Relaxed structures from a DFT study of an N vacancy near the interface of Si3N4 on Si(001)

They can include metastable forms and reference structures, such as a clean host or a free molecule. Learned potentials proposed many of the starting structures, and made any amorphous part.

A periodic cell (H18N71Si163, charge -1), relaxed in r2SCAN:
252
Lattice="11.5491 0 0 0 11.5491 0 0.5542 0.4135 28.1478" pbc="T T T"
Si 6.555 8.957 0.012
H 7.277 2.544 0.066
N 6.941 3.513 0.135
N 11.479 5.077 0.073
H 7.844 6.855 0.123
N 6.562 10.654 0.135
H 0.2 6.027 0.298
N 4.112 4.018 0.403
N 4.164 0.242 0.575
Si 9.722 0.479 0.796
Si 9.993 4.586 0.948
Si 9.722 8.494 0.973
Si 2.557 3.518 1.077
Si 5.667 3.83 1.23
Si 2.558 11.553 1.242
Si 2.838 7.751 1.334
Si 5.655 11.432 1.414
Si 5.229 7.856 1.543
Si 9.995 2.398 2.202
Si 2.16 5.686 2.336
Si 9.8 6.405 2.366
Si 5.903 5.836 2.51
Si 9.641 10.227 2.49
Si 5.989 1.936 2.586
Si 2.173 9.665 2.578
Si 2.3 1.87 2.668
Si 5.718 9.696 2.933
Si 8.049 2.183 3.711
Si 0.209 6.071 3.694
Si 0.229 2.174 3.768
Si 7.896 6.066 3.762
Si 0.108 9.899 3.769
Si 3.987 5.794 3.893
Si 7.829 9.866 3.952
Si 4.149 1.949 4.061
Si 3.846 9.753 4.225
Si 0.192 4.125 5.105
Si 7.936 4.095 5.11
Si 0.18 7.939 5.141
Si 0.181 0.247 5.183
Si 7.9 0.291 5.218
Si 7.864 7.9 5.236
Si 4.052 3.946 5.304
Si 3.953 7.718 5.323
Si 4.002 0.14 5.496
Si 9.834 4.073 6.511
Si 9.818 7.873 6.55
Si 9.819 0.199 6.59
Si 2.067 4.045 6.564
Si 6.026 4.046 6.559
Si 2.026 7.861 6.619
Si 5.938 7.851 6.596
Si 2.014 0.216 6.694
Si 6.016 0.203 6.679
Si 9.813 2.165 7.913
Si 9.814 5.962 7.934
Si 9.81 9.785 7.944
Si 2.038 2.167 7.988
Si 5.977 2.161 7.979
Si 2.054 5.944 7.961
Si 5.968 5.944 7.959
Si 2.066 9.78 7.979
Si 5.973 9.77 7.969
Si 4.006 2.165 9.296
Si 7.909 2.16 9.315
Si 11.684 2.161 9.35
Si 11.709 5.941 9.338
Si 4.007 5.965 9.287
Si 7.887 5.958 9.312
Si 4.02 9.785 9.305
Si 7.885 9.751 9.334
Si 11.714 9.755 9.353
Si 4.012 0.194 10.595
Si 7.886 0.192 10.601
Si 11.709 0.184 10.625
Si 3.992 4.079 10.683
Si 7.875 4.075 10.715
Si 11.709 4.069 10.744
Si 7.868 7.83 10.737
Si 11.721 7.825 10.746
Si 4.009 7.855 10.699
Si 5.943 0.229 11.922
Si 2.096 0.21 11.957
Si 5.907 4.09 12.045
Si 9.791 11.676 11.965
Si 2.103 4.085 12.1
Si 9.79 4.076 12.093
Si 2.111 7.836 12.122
Si 5.912 7.834 12.1
Si 9.79 7.788 12.108
Si 5.872 2.13 13.315
Si 9.798 2.061 13.265
Si 2.061 9.861 13.331
Si 5.965 9.875 13.278
Si 2.134 2.105 13.356
Si 9.787 9.762 13.353
Si 2.129 5.936 13.605
Si 5.871 5.917 13.561
Si 9.792 5.921 13.595
Si 7.846 2.018 14.526
Si 11.715 2.025 14.597
Si 4.033 10.022 14.573
Si 7.853 9.736 14.675
Si 11.694 9.784 14.717
Si 4.013 2.193 14.794
Si 7.8 5.843 14.92
Si 11.749 5.928 14.992
Si 4.014 5.925 15.119
Si 7.842 11.716 15.92
Si 4.1 8.221 15.975
Si 11.625 11.729 16.029
Si 3.998 0.277 16.129
Si 7.86 3.737 16.074
Si 11.7 3.792 16.1
Si 7.758 7.863 16.145
Si 11.817 7.984 16.25
Si 3.98 3.8 16.581
H 9.586 9.79 17.132
Si 9.665 0.679 17.297
Si 9.784 3.156 17.295
Si 9.719 8.304 17.319
Si 2.337 8.679 17.401
Si 6.019 11.688 17.381
Si 1.976 11.787 17.41
Si 5.891 8.519 17.462
Si 6.166 3.199 17.634
Si 1.783 3.311 17.74
N 6.063 10.121 18.175
N 2.09 10.244 18.265
N 6.279 1.533 18.441
N 1.613 1.641 18.488
N 2.745 7.425 18.542
N 5.632 7.357 18.725
H 6.365 6.657 18.809
N 9.791 3.998 18.879
N 6.639 4.315 18.927
N 1.305 4.527 18.94
H 11.562 7.166 18.895
H 6.784 10.087 18.907
N 3.991 5.082 19.409
Si 4.156 6.816 19.398
N 11.109 9.886 19.439
Si 9.909 11.156 19.419
Si 1.331 7.317 19.54
Si 9.795 8.713 19.63
Si 8.208 4.048 19.679
Si 11.305 4.255 19.785
Si 1.222 10.142 19.802
Si 0.774 1.37 20.064
N 8.733 10.081 20.145
N 10.664 0.871 20.226
Si 6.417 1.662 20.209
Si 5.346 4.272 20.157
Si 2.451 4.878 20.261
H 10.047 1.632 20.493
N 1.601 8.716 20.55
N 7.819 2.596 20.602
N 5.092 2.671 20.67
N 0.502 2.932 20.668
N 1.724 6.317 20.817
N 1.581 11.526 20.813
H 4.005 10.254 20.873
N 9.276 7.757 20.996
N 8.368 5.023 21.089
H 6.128 8.63 21.063
N 4.136 7.166 21.163
N 10.913 5.062 21.308
N 5.985 0.529 21.486
Si 2.561 7.711 21.53
N 5.766 5.086 21.605
H 6.552 5.721 21.576
Si 8.345 9.211 21.631
Si 9.526 6.146 21.73
N 3.092 4.358 21.791
N 6.618 9.194 21.756
N 3.981 10.382 21.886
Si 8.299 3.556 22.01
Si 4.876 1.766 22.135
Si 11.234 3.475 22.062
Si 4.295 5.693 22.186
Si 2.65 11.464 22.237
N 3.157 1.569 22.347
Si 5.695 10.549 22.305
N 9.79 2.712 22.352
H 11.491 8.559 22.434
Si 2.503 3.106 22.833
H 11.049 11.559 22.809
N 11.239 7.835 23.098
N 2.381 8.083 23.11
N 0.822 3.048 23.225
N 8.972 9.541 23.252
N 9.044 6.47 23.436
N 8.024 3.77 23.699
N 5.432 1.976 23.788
N 2.117 10.839 23.82
N 10.915 11.521 23.818
N 8.235 0.922 23.857
Si 9.108 2.411 23.899
N 4.303 5.909 23.877
Si 9.746 8.048 23.889
Si 1.098 7.401 23.951
N 6.048 10.789 24.013
N 1.437 5.774 24.082
Si 9.252 11.081 24.19
Si 2.673 9.233 24.322
Si 6.6 0.852 24.435
N 3.097 3.515 24.366
H 4.418 7.836 24.384
H 0.688 5.226 24.497
Si 8.083 5.427 24.557
Si 2.926 5.213 24.717
N 4.298 8.79 24.724
Si 5.745 5.412 24.805
Si 0.819 11.554 24.782
Si 11.983 2.771 24.854
Si 4.459 2.728 25.046
N 10.285 2.531 25.066
N 1.403 8.424 25.329
Si 5.571 9.733 25.318
N 1.291 1.508 25.542
N 10.117 8.42 25.581
N 5.285 4.016 25.752
N 11.937 4.132 25.903
N 8.863 10.866 25.876
N 8.985 4.842 26.031
N 6.582 0.983 26.18
Si 10.266 3.763 26.225
N 11.93 10.721 26.156
N 3.918 1.668 26.29
N 5.542 6.386 26.307
Si 7.116 7.035 26.307
N 7.013 8.893 26.323
Si 11.676 9.047 26.268
Si 8.841 9.254 26.377
N 2.926 5.389 26.451
N 4.762 10.549 26.553
Si 2.318 1.729 26.934
Si 4.6 5.074 26.949
Si 8.012 0.399 27.037
Si 5.047 0.609 27
H 4.006 10.034 26.982
Si 1.484 4.632 27.109
H 10.284 3.27 27.605
Si 8.607 5.091 27.729
Si 12.007 11.093 27.83
N 9.03 1.346 27.919
N 2.121 3.229 27.89
N 7.792 6.579 27.852
N 11.617 9.269 28.04
N 2.034 11.917 28.015
H 3.004 8.334 28.05
N 8.853 9.034 28.085

A periodic cell (H18N71Si163, charge +1), relaxed in r2SCAN:
252
Lattice="11.5491 0 0 0 11.5491 0 0.5542 0.4135 28.1478" pbc="T T T"
N 8.304 8.691 0.034
N 6.891 3.574 0.072
N 11.46 5.068 0.067
H 0.157 6.035 0.245
H 7.894 6.848 0.248
N 6.611 10.793 0.17
N 4.07 3.928 0.453
N 4.155 0.258 0.551
Si 9.759 0.496 0.741
Si 6.882 9.277 0.772
Si 9.949 4.597 0.899
Si 9.808 8.479 1.003
Si 2.498 3.457 1.098
Si 5.652 3.819 1.227
Si 2.547 11.54 1.203
Si 2.717 7.709 1.279
Si 5.119 7.695 1.305
Si 5.627 11.553 1.404
Si 9.987 2.4 2.164
Si 2.125 5.634 2.328
Si 9.806 6.386 2.359
Si 5.873 5.82 2.526
Si 2.165 9.641 2.523
Si 9.718 10.244 2.48
Si 5.995 1.981 2.632
Si 2.268 1.816 2.678
Si 5.82 9.72 2.874
Si 8.077 2.168 3.702
Si 0.198 6.04 3.699
Si 7.897 6.052 3.744
Si 0.204 2.151 3.762
Si 0.144 9.882 3.788
Si 3.956 5.752 3.883
Si 7.933 9.821 3.957
Si 4.129 1.93 4.055
Si 3.859 9.65 4.137
Si 0.195 4.095 5.105
Si 7.94 4.08 5.102
Si 0.193 7.911 5.137
Si 0.196 0.231 5.184
Si 7.918 0.281 5.203
Si 7.88 7.857 5.243
Si 4.049 3.916 5.308
Si 3.98 7.663 5.309
Si 4.058 11.618 5.428
Si 6.033 4.021 6.549
Si 9.838 4.053 6.507
Si 9.837 0.16 6.587
Si 2.069 4.019 6.563
Si 2.045 7.845 6.604
Si 5.955 7.826 6.596
Si 9.838 7.847 6.553
Si 2.058 0.166 6.652
Si 6.04 0.165 6.662
Si 9.82 2.138 7.9
Si 9.829 5.936 7.934
Si 9.823 9.756 7.948
Si 2.075 2.124 7.962
Si 5.992 2.131 7.963
Si 2.076 5.923 7.951
Si 5.984 5.917 7.955
Si 5.991 9.744 7.968
Si 2.086 9.755 7.971
Si 4.028 2.139 9.288
Si 7.922 2.132 9.307
Si 11.709 2.122 9.321
Si 4.025 5.945 9.282
Si 7.902 5.936 9.309
Si 11.73 5.923 9.328
Si 0.183 9.732 9.347
Si 7.901 9.726 9.337
Si 4.037 9.763 9.301
Si 4.029 0.172 10.592
Si 7.901 0.17 10.601
Si 11.726 0.16 10.62
Si 7.891 4.05 10.707
Si 11.735 4.04 10.719
Si 4.013 4.056 10.674
Si 4.027 7.835 10.695
Si 7.884 7.806 10.737
Si 11.739 7.804 10.741
Si 5.96 0.209 11.922
Si 2.113 0.191 11.952
Si 5.926 4.072 12.039
Si 9.81 11.657 11.963
Si 2.122 4.064 12.088
Si 9.815 4.054 12.075
Si 2.128 7.819 12.116
Si 5.928 7.816 12.097
Si 9.809 7.771 12.104
Si 9.82 2.046 13.26
Si 2.152 2.089 13.348
Si 5.89 2.114 13.311
Si 2.076 9.841 13.327
Si 5.982 9.856 13.277
Si 9.804 9.744 13.353
Si 2.147 5.919 13.595
Si 5.889 5.9 13.557
Si 9.814 5.902 13.584
Si 7.866 2.007 14.519
Si 11.737 2.011 14.595
Si 4.047 10.004 14.569
Si 7.869 9.721 14.675
Si 11.712 9.769 14.719
Si 4.029 2.181 14.788
Si 7.821 5.829 14.913
Si 11.769 5.917 14.985
Si 4.03 5.915 15.111
Si 7.855 11.707 15.914
Si 4.116 8.209 15.979
Si 11.643 11.716 16.028
Si 4.007 0.264 16.118
Si 7.879 3.726 16.069
Si 11.73 3.783 16.095
Si 7.775 7.848 16.145
Si 11.84 7.969 16.253
Si 3.996 3.8 16.567
H 9.605 9.774 17.134
Si 9.679 0.666 17.289
Si 9.813 3.144 17.28
Si 9.738 8.287 17.317
Si 2.357 8.675 17.41
Si 6.025 11.685 17.367
Si 1.993 11.782 17.41
Si 5.909 8.515 17.466
Si 6.171 3.204 17.622
Si 1.813 3.313 17.743
N 6.077 10.121 18.168
N 2.107 10.242 18.272
N 6.263 1.536 18.426
N 1.639 1.642 18.485
N 2.771 7.434 18.564
H 6.378 6.653 18.802
N 5.661 7.374 18.753
N 9.827 3.996 18.865
N 6.658 4.321 18.918
H 11.583 7.158 18.905
H 6.802 10.091 18.896
N 1.347 4.529 18.954
N 4.026 5.101 19.434
Si 4.182 6.835 19.422
N 11.124 9.875 19.445
Si 9.926 11.144 19.41
Si 8.236 4.042 19.636
Si 1.351 7.316 19.551
Si 9.814 8.699 19.628
Si 11.338 4.258 19.78
Si 1.235 10.139 19.806
Si 0.793 1.37 20.052
N 8.752 10.067 20.147
N 10.681 0.874 20.201
Si 6.418 1.66 20.184
Si 5.384 4.298 20.168
Si 2.491 4.891 20.282
H 10.056 1.653 20.375
N 7.851 2.566 20.548
N 1.61 8.716 20.565
N 5.127 2.7 20.684
N 0.526 2.93 20.669
N 1.742 6.318 20.834
N 1.588 11.531 20.815
H 3.975 10.232 20.882
N 9.284 7.74 21
H 6.14 8.652 21.018
N 8.395 4.992 21.067
N 4.154 7.183 21.2
N 10.929 5.058 21.315
N 5.985 0.537 21.474
H 6.575 5.786 21.547
Si 2.568 7.714 21.548
N 5.818 5.119 21.621
Si 8.345 9.196 21.618
Si 9.532 6.131 21.713
N 6.617 9.194 21.738
N 3.139 4.39 21.831
Si 8.324 3.506 21.937
N 3.975 10.387 21.892
Si 4.89 1.78 22.128
Si 11.258 3.472 22.054
Si 4.354 5.724 22.225
Si 2.65 11.477 22.236
N 9.809 2.703 22.344
Si 5.693 10.552 22.281
N 3.172 1.583 22.357
H 11.44 8.479 22.449
Si 2.531 3.125 22.846
H 10.992 11.569 22.806
N 11.205 7.775 23.142
N 2.36 8.089 23.125
N 0.841 3.069 23.234
N 8.96 9.498 23.257
N 8.998 6.423 23.44
N 7.967 3.687 23.63
N 5.457 1.995 23.784
N 2.091 10.852 23.822
N 10.871 11.519 23.818
N 8.232 0.882 23.852
Si 9.113 2.349 23.859
N 4.414 5.942 23.945
Si 9.71 8.014 23.919
Si 1.093 7.388 23.969
N 6.04 10.787 23.988
N 1.502 5.778 24.1
Si 9.221 11.022 24.195
Si 2.637 9.25 24.327
Si 6.59 0.836 24.414
N 3.141 3.539 24.377
Si 8.117 5.229 24.42
H 4.379 7.876 24.352
H 0.765 5.19 24.474
Si 2.987 5.228 24.735
N 4.255 8.807 24.749
Si 11.966 2.774 24.846
Si 0.78 11.549 24.767
N 10.258 2.565 25.041
Si 4.511 2.763 25.038
Si 5.811 5.546 24.983
N 1.348 8.435 25.334
Si 5.599 9.697 25.277
N 1.268 1.505 25.533
N 10.015 8.376 25.639
N 5.33 4.068 25.78
N 11.914 4.139 25.894
N 8.777 10.795 25.876
N 8.949 4.911 25.952
N 6.97 8.713 26.047
N 11.852 10.723 26.138
N 6.589 1.01 26.165
Si 10.236 3.813 26.176
N 3.933 1.698 26.276
Si 11.598 9.041 26.254
Si 8.654 9.179 26.397
N 2.914 5.349 26.481
N 5.457 6.382 26.528
N 4.835 10.537 26.551
Si 2.317 1.724 26.9
H 4.048 10.04 26.943
Si 8.035 0.421 26.977
Si 5.052 0.609 26.958
Si 4.541 4.992 27.02
Si 1.457 4.613 27.109
Si 6.508 7.486 27.192
H 10.164 3.332 27.555
Si 8.559 5.146 27.647
N 9.098 1.353 27.829
N 7.859 6.671 27.831
Si 12.015 11.081 27.801
N 2.079 3.2 27.89
H 2.897 8.283 27.993
N 11.642 9.257 28.03
N 2.05 11.891 27.965
H 7.773 3.021 28.108

A periodic cell (H18N71Si163, net moment 1 μB), relaxed in r2SCAN:
252
Lattice="11.5491 0 0 0 11.5491 0 0.5542 0.4135 28.1478" pbc="T T T"
H 7.338 2.491 0.021
N 7.012 3.467 0.049
Si 6.642 8.9 0.039
N 6.6 10.598 0.117
N 0.069 5.025 0.262
H 0.133 6.039 0.286
N 4.172 3.966 0.398
N 4.185 0.204 0.553
Si 9.724 0.44 0.797
H 7.492 6.399 0.854
Si 9.76 8.451 0.939
Si 2.621 3.482 1.11
Si 10.173 4.45 1.12
Si 5.754 3.784 1.187
Si 2.577 11.521 1.224
Si 2.858 7.709 1.326
Si 5.675 11.381 1.39
Si 5.254 7.804 1.552
Si 10.047 2.275 2.296
Si 2.19 5.644 2.336
Si 9.799 6.366 2.363
Si 9.656 10.172 2.477
Si 6.048 1.887 2.554
Si 5.895 5.766 2.556
Si 2.193 9.63 2.559
Si 2.344 1.819 2.677
Si 5.745 9.659 2.922
Si 8.072 2.129 3.744
Si 0.227 6.011 3.69
Si 0.294 2.099 3.822
Si 7.906 6.023 3.782
Si 0.13 9.859 3.761
Si 3.983 5.76 3.922
Si 7.852 9.826 3.95
Si 4.206 1.915 4.046
Si 3.866 9.719 4.21
Si 0.216 4.077 5.117
Si 7.958 4.053 5.126
Si 0.193 7.896 5.131
Si 0.224 0.18 5.214
Si 7.926 0.241 5.236
Si 7.883 7.868 5.243
Si 4.076 3.901 5.31
Si 3.976 7.695 5.33
Si 4.042 0.106 5.486
Si 9.857 4.038 6.522
Si 9.847 0.16 6.602
Si 2.091 4.006 6.573
Si 6.045 4.016 6.569
Si 2.042 7.828 6.616
Si 5.958 7.825 6.604
Si 9.838 7.841 6.552
Si 2.059 0.173 6.704
Si 6.041 0.166 6.69
Si 9.832 2.132 7.92
Si 9.831 5.933 7.938
Si 2.058 2.131 7.993
Si 5.997 2.13 7.984
Si 2.072 5.914 7.962
Si 5.985 5.919 7.964
Si 2.092 9.743 7.987
Si 5.994 9.739 7.982
Si 9.831 9.751 7.954
Si 4.025 2.142 9.299
Si 7.926 2.138 9.32
Si 4.024 5.946 9.289
Si 7.903 5.938 9.316
Si 11.727 5.92 9.34
Si 7.906 9.728 9.344
Si 4.04 9.756 9.315
Si 11.702 2.136 9.354
Si 0.186 9.733 9.358
Si 4.025 0.174 10.596
Si 7.9 0.173 10.606
Si 11.722 0.164 10.631
Si 4.007 4.06 10.682
Si 7.889 4.057 10.718
Si 11.724 4.05 10.745
Si 4.025 7.833 10.706
Si 7.882 7.81 10.745
Si 11.736 7.806 10.751
Si 5.954 0.218 11.924
Si 2.11 0.2 11.957
Si 5.919 4.08 12.045
Si 9.803 11.666 11.971
Si 2.117 4.074 12.099
Si 9.803 4.066 12.094
Si 2.125 7.825 12.126
Si 5.924 7.823 12.106
Si 9.803 7.778 12.113
Si 5.878 2.123 13.315
Si 9.805 2.054 13.27
Si 2.072 9.853 13.329
Si 5.97 9.869 13.279
Si 2.144 2.098 13.354
Si 9.793 9.755 13.358
Si 2.14 5.927 13.604
Si 5.878 5.908 13.564
Si 9.8 5.913 13.597
Si 7.849 2.018 14.528
Si 11.725 2.028 14.596
Si 4.038 10.024 14.577
Si 7.854 9.738 14.676
Si 11.706 9.79 14.713
Si 4.018 2.192 14.794
Si 7.804 5.841 14.921
Si 11.76 5.93 14.989
Si 4.019 5.925 15.121
Si 7.836 11.719 15.923
Si 4.101 8.224 15.979
Si 11.634 11.736 16.027
Si 3.996 0.283 16.134
Si 7.85 3.739 16.078
Si 11.704 3.799 16.097
Si 7.751 7.865 16.141
Si 11.83 7.99 16.24
Si 3.973 3.804 16.578
H 9.604 9.812 17.082
Si 9.669 0.699 17.277
Si 9.784 3.165 17.282
Si 9.724 8.325 17.279
Si 1.973 0.255 17.421
Si 2.338 8.696 17.403
Si 6.013 11.693 17.388
Si 5.889 8.524 17.467
Si 6.147 3.204 17.637
Si 1.777 3.319 17.746
N 6.06 10.125 18.182
N 2.095 10.261 18.274
N 6.26 1.541 18.453
N 1.599 1.658 18.507
N 2.736 7.44 18.548
N 5.629 7.364 18.736
H 6.345 6.643 18.789
N 9.789 3.997 18.877
N 6.625 4.319 18.937
H 11.547 7.174 18.88
H 6.798 10.094 18.897
N 1.296 4.528 18.955
N 3.98 5.099 19.43
Si 4.145 6.835 19.401
N 11.1 9.933 19.423
Si 9.902 11.201 19.4
Si 1.312 7.33 19.529
Si 9.787 8.759 19.57
Si 8.201 4.046 19.66
Si 11.295 4.263 19.791
Si 1.21 10.168 19.797
Si 0.758 1.396 20.083
N 8.713 10.12 20.097
N 10.643 0.905 20.244
Si 6.406 1.675 20.215
Si 5.339 4.302 20.174
Si 2.437 4.896 20.272
H 10.018 1.683 20.424
N 1.565 8.733 20.541
N 7.839 2.584 20.598
N 5.101 2.706 20.7
N 0.484 2.955 20.714
N 1.704 6.338 20.815
N 1.563 11.549 20.823
N 9.268 7.797 20.93
H 3.978 10.281 20.892
H 6.124 8.678 21.02
N 8.35 5.021 21.069
N 4.114 7.196 21.166
N 10.888 5.098 21.294
N 5.968 0.554 21.497
H 6.478 5.825 21.548
Si 2.535 7.738 21.517
N 5.746 5.132 21.629
Si 9.495 6.19 21.646
Si 8.337 9.255 21.579
N 6.611 9.223 21.731
N 3.064 4.392 21.82
N 3.964 10.419 21.905
Si 8.298 3.548 21.985
Si 4.856 1.792 22.148
Si 11.222 3.538 22.097
Si 4.256 5.73 22.194
Si 2.627 11.504 22.245
H 11.489 8.47 22.316
Si 5.687 10.571 22.3
N 3.129 1.612 22.363
N 9.78 2.794 22.463
H 11.005 11.723 22.823
Si 2.469 3.144 22.87
N 11.234 7.832 23.062
N 2.355 8.118 23.093
N 8.98 9.598 23.199
N 0.783 3.136 23.296
N 8.952 6.556 23.314
N 7.916 3.809 23.669
N 5.42 1.985 23.799
Si 9.745 8.104 23.817
N 2.09 10.894 23.832
N 10.883 11.629 23.832
N 8.225 0.994 23.896
N 4.227 5.981 23.893
Si 1.085 7.433 23.944
Si 9.071 2.501 23.999
N 6.074 10.791 24.011
Si 7.88 5.467 24.201
N 1.39 5.808 24.159
Si 9.234 11.128 24.177
H 4.37 7.871 24.3
Si 2.649 9.279 24.299
Si 6.588 0.866 24.449
N 3.094 3.554 24.391
H 0.639 5.319 24.647
N 4.28 8.813 24.679
Si 2.886 5.242 24.753
Si 5.653 5.58 24.815
Si 0.789 11.629 24.789
Si 11.904 2.89 24.929
Si 4.472 2.774 25.045
N 10.191 2.69 25.22
N 1.399 8.468 25.308
Si 5.583 9.696 25.277
N 10.127 8.423 25.519
N 1.234 1.589 25.571
N 5.308 4.105 25.701
N 8.17 5.767 25.849
N 8.815 10.835 25.846
N 11.894 4.211 26.037
N 11.891 10.761 26.142
N 6.586 1.003 26.193
Si 11.671 9.079 26.234
N 3.929 1.683 26.275
N 7.106 8.703 26.277
N 5.501 6.453 26.409
Si 8.861 9.218 26.352
N 2.94 5.396 26.49
N 4.833 10.518 26.543
Si 10.353 3.579 26.708
Si 7.102 6.912 26.672
Si 2.323 1.745 26.933
Si 5.052 0.602 26.979
Si 4.607 5.064 26.974
H 4.122 9.975 27.015
Si 8.017 11.927 27.025
Si 1.534 4.629 27.183
Si 8.604 4.989 27.392
Si 12.02 11.09 27.823
N 9.05 1.348 27.886
H 10.956 2.865 27.856
N 2.176 3.217 27.922
H 3.04 8.286 28.037
N 11.649 9.255 28.008
N 2.05 11.91 27.992
N 7.982 6.475 28.064
N 8.914 9.015 28.054
